Relaxed structures: P4/mmm TlAlF4(001) on I-43d Bi4Ge3O12(100)

8 cells of TlAlF4(001) on 1 of Bi4Ge3O12(100), with [1-10] along [001]; the film is strained by +2.1% and +2.1% in the plane and −1.1% along its normal. The learned potential PET-MAD placed the film on the substrate, for up to three pairs of terminations. DFT then relaxed up to 6 Å on each side of the interface, with the rest of the substrate held and the rest of the film rigid, and the same atoms of each slab alone.

The interface (24 Al, 28 Bi, 96 F, 21 Ge, 84 O and 24 Tl atoms), relaxed in r2SCAN+rVV10:
277
Lattice="10.468 0 0 0 10.468 0 0 0 53.76" pbc="T T F"
O 9.669 2.538 7.169
Ge 9.348 2.388 8.759
O 3.256 8.94 9.315
O 8.295 1.269 9.554
Bi 6.042 0.765 9.81
O 1.528 1.192 9.755
Bi 9.123 9.409 9.794
O 5.936 2.961 10.137
O 10.043 3.359 10.06
O 7.115 9.294 10.228
Ge 2.521 10.261 10.19
O 9.264 7.376 10.445
O 4.109 5.184 10.524
Bi 1.587 3.169 10.732
O 1.283 5.752 10.787
Bi 3.125 7.117 10.801
O 3.936 0.549 11.007
O 1.407 9.272 11.154
Ge 5.176 4.006 11.27
Ge 10.341 6.527 11.492
O 9.271 10.016 11.836
O 6.51 0.928 11.925
O 6.502 4.785 12.192
Bi 8.541 3.481 12.291
O 9.123 5.561 12.332
Bi 7.015 6.954 12.302
O 4.261 3.139 12.552
O 0.398 3.256 12.644
O 4.772 7.237 12.645
Ge 7.817 0.037 12.703
O 0.577 7.413 12.861
Bi 4.319 0.967 13.095
O 2.165 1.359 13.171
Bi 0.817 9.573 13.182
O 2.978 9.214 13.426
O 7.204 9.113 13.582
O 8.497 1.341 13.673
Ge 1.306 2.617 14.032
Ge 3.906 7.881 14.043
O 8.594 3.926 14.43
O 7.108 6.542 14.43
O 2.214 3.925 14.77
O 3.02 6.543 14.77
Bi 4.357 4.357 14.905
Bi 0.877 6.111 14.905
O 0.403 1.874 15.336
O 4.491 2.214 15.336
Ge 7.851 5.234 15.336
O 0.743 8.254 15.336
O 4.831 8.594 15.336
Bi 8.728 1.74 15.767
Bi 6.974 8.728 15.767
O 6.542 0.403 15.902
O 9.16 10.065 15.902
O 6.543 4.491 16.242
O 9.159 5.976 16.242
Ge 5.234 1.308 16.645
Ge 0 9.159 16.645
O 3.925 4.491 17.047
O 1.309 5.976 17.047
O 3.926 0.403 17.387
O 1.308 10.065 17.387
Bi 1.74 1.74 17.522
Bi 3.494 8.728 17.522
O 10.065 1.874 17.953
O 5.976 2.214 17.953
Ge 2.617 5.234 17.953
O 9.725 8.254 17.953
O 5.637 8.594 17.953
Bi 6.111 4.357 18.384
Bi 9.591 6.111 18.384
O 8.254 3.925 18.519
O 7.448 6.543 18.519
O 1.874 3.926 18.859
O 3.36 6.542 18.859
Ge 9.159 2.617 19.262
Ge 6.543 7.851 19.262
O 1.874 1.308 19.664
O 3.36 9.16 19.664
O 8.254 1.309 20.004
O 7.448 9.159 20.004
Bi 6.111 0.877 20.139
Bi 9.591 9.591 20.139
Ge 2.617 0 20.57
O 5.976 3.02 20.57
O 10.065 3.36 20.57
O 5.637 7.108 20.57
O 9.725 7.448 20.57
Bi 1.74 3.494 21.002
Bi 3.494 6.974 21.002
O 3.926 4.831 21.136
O 1.308 5.637 21.136
O 3.994 0.68 21.435
O 1.276 9.751 21.455
Ge 5.274 3.948 21.857
Ge 10.436 6.502 21.856
O 6.523 0.839 22.262
O 9.122 9.799 22.313
O 9.111 5.618 22.539
Bi 6.999 7.035 22.648
O 6.488 4.863 22.723
Bi 8.84 3.482 23.077
Ge 7.775 0.019 23.243
O 4.584 3.041 23.229
O 4.833 6.965 23.219
O 0.656 7.326 23.281
O 2.26 1.312 23.394
O 0.546 3.493 23.428
Bi 4.392 0.74 23.51
O 3.041 9.123 23.504
Bi 0.842 9.78 23.642
O 6.657 9.26 23.889
O 8.448 1.338 24.185
Ge 3.859 7.857 24.396
Ge 1.48 2.44 24.542
O 7.199 6.777 24.713
Bi 4.502 4.588 24.946
O 2.981 6.385 24.934
O 8.867 4.296 25.061
Bi 0.833 6.052 25.065
O 9.09 9.382 25.198
O 2.62 3.524 25.35
O 0.589 1.258 25.433
Ge 7.822 5.516 25.754
O 4.536 8.663 25.756
O 0.878 7.954 25.988
Bi 6.612 8.821 26.088
O 6.734 0.411 26.281
Bi 8.848 0.867 26.402
O 6.368 4.819 26.405
O 9.09 6.596 26.545
Ge 9.705 8.329 26.525
O 9.333 9.461 27.754
Tl 0.989 0.887 28.91
Tl 6.034 1.114 28.957
Tl 0.952 6.221 28.986
Tl 6.143 6.189 28.973
F 8.746 1.18 29.62
F 6.133 8.925 29.633
F 3.48 1.057 29.738
F 1 3.692 29.726
F 6.194 3.711 29.732
F 8.77 6.208 29.677
F 3.481 6.275 29.743
F 1.13 8.848 29.7
F 10.202 7.495 31.34
F 10.055 10.157 31.279
Al 8.791 1.058 31.377
F 4.941 2.285 31.449
F 10.191 2.269 31.424
Al 8.789 6.288 31.428
F 4.949 7.513 31.438
F 7.545 7.658 31.393
Al 0.943 8.897 31.441
Al 6.177 8.911 31.391
F 4.803 10.162 31.437
F 7.401 10.305 31.358
Al 3.548 1.054 31.489
F 2.311 2.424 31.548
F 7.538 2.428 31.505
Al 0.937 3.658 31.473
Al 6.175 3.672 31.484
F 4.803 4.921 31.476
F 10.038 4.914 31.462
F 2.156 5.069 31.547
F 7.392 5.072 31.534
Al 3.558 6.29 31.495
F 2.154 10.299 31.546
F 2.315 7.654 31.586
F 8.841 0.975 33.138
F 3.603 1.042 33.244
F 0.879 3.645 33.233
F 6.14 3.661 33.239
F 8.824 6.354 33.184
F 0.802 8.92 33.191
F 6.203 8.912 33.154
F 3.628 6.283 33.251
Tl 0.933 1.048 34.547
Tl 6.167 1.048 34.547
Tl 3.55 3.665 34.547
Tl 8.784 3.665 34.547
Tl 0.933 6.282 34.547
Tl 6.167 6.282 34.547
Tl 3.55 8.899 34.547
Tl 8.784 8.899 34.547
F 3.548 1.048 35.885
F 8.782 1.048 35.885
F 0.931 3.665 35.885
F 6.165 3.665 35.885
F 3.548 6.282 35.885
F 8.782 6.282 35.885
F 0.931 8.899 35.885
F 6.165 8.899 35.885
Al 3.546 1.048 37.643
Al 8.78 1.048 37.643
F 2.239 2.357 37.643
F 4.853 2.358 37.643
F 7.473 2.357 37.643
F 10.086 2.358 37.643
Al 0.929 3.665 37.643
Al 6.163 3.665 37.643
F 2.236 4.975 37.643
F 4.856 4.974 37.643
F 7.47 4.975 37.643
F 10.09 4.974 37.643
Al 3.546 6.282 37.643
Al 8.78 6.282 37.643
F 2.239 7.591 37.643
F 4.853 7.592 37.643
F 7.473 7.591 37.643
F 10.086 7.592 37.643
Al 0.929 8.899 37.643
Al 6.163 8.899 37.643
F 2.236 10.209 37.643
F 4.856 10.208 37.643
F 7.47 10.209 37.643
F 10.09 10.208 37.643
F 3.548 1.048 39.401
F 8.782 1.048 39.401
F 0.931 3.665 39.401
F 6.165 3.665 39.401
F 3.548 6.282 39.401
F 8.782 6.282 39.401
F 0.931 8.899 39.401
F 6.165 8.899 39.401
Tl 0.933 1.048 40.739
Tl 6.167 1.048 40.739
Tl 3.55 3.665 40.739
Tl 8.784 3.665 40.739
Tl 0.933 6.282 40.739
Tl 6.167 6.282 40.739
Tl 3.55 8.899 40.739
Tl 8.784 8.899 40.739
F 3.553 1.059 42.094
F 8.787 1.059 42.094
F 0.93 3.661 42.095
F 6.164 3.661 42.095
F 3.553 6.293 42.094
F 8.787 6.293 42.094
F 0.93 8.895 42.095
F 6.164 8.895 42.095
F 2.265 2.384 43.85
F 7.499 2.384 43.85
F 4.83 4.949 43.838
F 10.064 4.949 43.838
F 2.233 4.981 43.832
F 7.467 4.981 43.832
F 2.265 7.618 43.85
F 7.499 7.618 43.85
F 2.233 10.215 43.832
F 4.83 10.182 43.838
F 7.467 10.215 43.832
F 10.064 10.182 43.838
Al 3.548 1.049 43.856
Al 8.782 1.049 43.856
F 4.862 2.353 43.853
F 10.096 2.353 43.853
Al 0.932 3.667 43.856
Al 6.166 3.667 43.856
Al 3.548 6.283 43.856
Al 8.782 6.283 43.856
F 4.862 7.587 43.853
F 10.096 7.587 43.853
Al 0.932 8.902 43.856
Al 6.166 8.902 43.856
F 3.545 1.038 45.609
F 8.778 1.038 45.609
F 0.932 3.68 45.61
F 6.166 3.68 45.61
F 3.545 6.272 45.609
F 8.778 6.272 45.609
F 0.932 8.914 45.61
F 6.166 8.914 45.61
Tl 3.544 3.665 46.422
Tl 8.778 3.665 46.422
Tl 3.544 8.899 46.422
Tl 8.778 8.899 46.422

The strained slab of P4/mmm TlAlF4(001) alone (24 Al, 96 F and 24 Tl atoms), relaxed in r2SCAN+rVV10:
144
Lattice="10.468 0 0 0 10.468 0 0 0 30.72" pbc="T T F"
Tl 6.16 1.044 6.648
Tl 0.925 6.274 6.645
Tl 0.925 1.047 6.652
Tl 6.16 6.278 6.652
F 3.549 1.05 7.419
F 8.775 1.05 7.42
F 0.921 3.652 7.422
F 6.156 3.65 7.419
F 3.548 6.285 7.419
F 8.776 6.284 7.42
F 0.921 8.882 7.419
F 6.155 8.884 7.421
Al 3.544 1.045 9.171
Al 8.778 1.045 9.171
F 2.217 2.337 9.191
F 4.865 2.342 9.19
F 7.45 2.335 9.183
F 10.102 2.34 9.196
Al 0.927 3.663 9.174
Al 6.161 3.663 9.17
F 2.225 4.982 9.174
F 4.867 4.986 9.175
F 7.456 4.986 9.168
F 10.101 4.986 9.18
Al 3.544 6.279 9.17
Al 8.778 6.279 9.171
F 2.219 7.572 9.184
F 4.863 7.579 9.196
F 7.452 7.572 9.19
F 10.1 7.576 9.191
Al 0.927 8.897 9.169
Al 6.161 8.897 9.173
F 2.223 10.219 9.17
F 4.864 10.216 9.18
F 7.46 10.216 9.173
F 10.103 10.222 9.177
F 3.544 1.029 10.929
F 8.767 1.028 10.929
F 0.929 3.669 10.931
F 6.161 3.666 10.927
F 3.542 6.266 10.928
F 8.768 6.266 10.929
F 0.927 8.898 10.927
F 6.161 8.9 10.93
Tl 0.926 1.041 12.266
Tl 6.16 1.041 12.266
Tl 3.543 3.658 12.266
Tl 8.777 3.658 12.266
Tl 0.926 6.275 12.266
Tl 6.16 6.275 12.266
Tl 3.543 8.892 12.266
Tl 8.777 8.892 12.266
F 3.541 1.041 13.604
F 8.775 1.041 13.604
F 0.924 3.658 13.604
F 6.158 3.658 13.604
F 3.541 6.274 13.604
F 8.775 6.274 13.604
F 0.924 8.892 13.604
F 6.158 8.892 13.604
Al 3.539 1.04 15.363
Al 8.773 1.04 15.363
F 2.232 2.35 15.362
F 7.466 2.35 15.362
F 4.846 2.351 15.362
F 10.079 2.351 15.362
Al 0.922 3.658 15.363
Al 6.156 3.658 15.363
F 2.228 4.968 15.362
F 4.849 4.967 15.362
F 7.463 4.968 15.362
F 10.083 4.967 15.362
Al 3.539 6.274 15.363
Al 8.773 6.274 15.363
F 2.232 7.584 15.362
F 4.846 7.585 15.362
F 7.466 7.584 15.362
F 10.079 7.585 15.362
Al 0.922 8.892 15.363
Al 6.156 8.892 15.363
F 2.228 10.202 15.362
F 4.849 10.201 15.362
F 7.463 10.202 15.362
F 10.083 10.201 15.362
F 3.541 1.041 17.12
F 8.775 1.041 17.12
F 0.924 3.658 17.12
F 6.158 3.658 17.12
F 3.541 6.275 17.12
F 8.775 6.275 17.12
F 0.924 8.892 17.12
F 6.158 8.892 17.12
Tl 0.926 1.041 18.458
Tl 6.16 1.041 18.458
Tl 3.543 3.658 18.458
Tl 8.777 3.658 18.458
Tl 0.926 6.275 18.458
Tl 6.16 6.275 18.458
Tl 3.543 8.892 18.458
Tl 8.777 8.892 18.458
F 3.546 1.052 19.814
F 8.78 1.052 19.814
F 0.923 3.654 19.814
F 6.157 3.654 19.814
F 3.546 6.286 19.814
F 8.78 6.286 19.814
F 0.923 8.888 19.814
F 6.157 8.888 19.814
Al 3.541 1.042 21.575
Al 8.775 1.042 21.575
F 4.855 2.346 21.572
F 10.089 2.346 21.572
F 2.258 2.377 21.569
F 7.492 2.377 21.569
Al 0.925 3.66 21.576
Al 6.159 3.66 21.576
F 4.823 4.941 21.557
F 10.057 4.941 21.557
F 2.226 4.974 21.552
F 7.46 4.974 21.552
Al 3.541 6.276 21.575
Al 8.775 6.276 21.575
F 2.258 7.611 21.569
F 4.855 7.58 21.572
F 7.492 7.611 21.569
F 10.089 7.58 21.572
Al 0.925 8.894 21.576
Al 6.159 8.894 21.576
F 2.226 10.208 21.552
F 4.823 10.175 21.557
F 7.46 10.208 21.552
F 10.057 10.175 21.557
F 3.538 1.031 23.328
F 8.771 1.031 23.328
F 0.925 3.672 23.329
F 6.159 3.672 23.329
F 3.538 6.265 23.328
F 8.771 6.265 23.328
F 0.925 8.906 23.329
F 6.159 8.906 23.329
Tl 3.537 3.658 24.142
Tl 8.771 3.658 24.142
Tl 3.537 8.892 24.142
Tl 8.771 8.892 24.142
